Relaxed structures: In0.125Al0.125Ga0.75As/Al0.0625Ga0.9375As0.1875P0.8125 on GaAs(001)

Each layer is strained to the substrate's lattice, and an alloy is one quasirandom cell.

A superlattice of the two layers (Al5As29Ga39In4P19), relaxed in r2SCAN:
96
Lattice="7.9917 0 0 0 7.9917 0 0 0 33.238" pbc="T T T"
Al 0.012 0.019 0.709
Ga 3.987 0.017 0.729
In 0.016 3.981 0.726
Ga 3.983 3.976 0.732
As 6.003 0.097 2.098
As 1.995 0 2.174
As 5.902 3.902 2.191
As 2.089 3.998 2.266
Ga 2.015 1.98 3.638
Ga 5.977 1.977 3.641
Ga 2.02 6.014 3.644
In 5.983 6.02 3.639
As 0.002 1.995 5.051
As 3.994 1.981 5.075
As 0.094 5.995 5.134
As 3.91 6.003 5.159
Ga 0.018 0.017 6.509
Ga 3.983 0.015 6.511
Ga 0.016 3.977 6.507
Ga 3.982 3.975 6.51
As 2.012 0.014 7.921
As 2 3.983 7.939
As 5.993 3.996 7.918
As 5.983 7.989 7.9
Ga 2.013 1.988 9.327
Ga 5.975 1.985 9.325
Ga 2.016 6.006 9.33
Al 5.978 6.005 9.331
As 0.012 1.907 10.68
As 0.002 6.09 10.7
As 3.977 1.999 10.763
As 3.994 5.992 10.786
Al 0.027 0.016 12.189
Ga 3.973 0.014 12.196
In 0.027 3.986 12.198
Ga 3.967 3.981 12.2
As 5.999 0.097 13.548
As 5.897 3.905 13.643
As 1.999 0.001 13.666
As 2.091 4.001 13.755
Ga 2.016 1.983 15.127
Ga 5.972 1.978 15.092
Ga 2.023 6.014 15.135
In 5.981 6.021 15.091
As 4.011 1.977 16.549
As 7.973 1.993 16.508
As 0.079 5.998 16.601
As 3.928 6.012 16.639
Ga 4.026 0.02 18.007
Al 7.959 0.019 17.965
Ga 4.032 3.975 17.975
Ga 7.957 3.975 17.958
P 6.002 0.005 19.313
As 1.995 3.972 19.342
P 5.998 3.992 19.315
As 1.986 0.025 19.354
Ga 5.996 1.991 20.646
Ga 5.996 6.001 20.636
Ga 1.997 5.992 20.717
Ga 1.997 2.001 20.761
P 4.025 1.992 22.002
P 7.963 1.992 22.006
P 4.018 6 21.984
P 7.971 5.999 21.988
Ga 4.051 3.999 23.282
Ga 7.937 3.999 23.283
Ga 4.008 7.989 23.318
Ga 7.98 7.989 23.318
As 1.998 3.996 24.626
P 5.994 3.998 24.63
P 1.997 7.99 24.631
P 5.994 7.989 24.632
Ga 5.995 1.998 25.93
Ga 5.995 5.993 25.931
Ga 1.995 1.957 25.987
Ga 1.995 6.034 25.987
P 4.019 1.996 27.263
P 7.966 1.992 27.28
P 4.02 5.994 27.259
P 7.965 5.998 27.276
Ga 4.045 3.998 28.575
Ga 7.94 3.998 28.585
Ga 4.056 7.988 28.557
Al 7.928 7.988 28.588
As 2.002 4.004 29.935
As 2.017 7.98 29.893
P 5.97 7.989 29.937
P 5.987 3.998 29.955
Ga 2.016 1.978 31.288
Ga 5.968 1.984 31.265
Ga 2.019 6.012 31.33
Ga 5.97 6.007 31.275
P 0.004 1.903 32.533
P 3.984 1.997 32.624
P 7.979 6.089 32.572
P 4.006 5.992 32.662
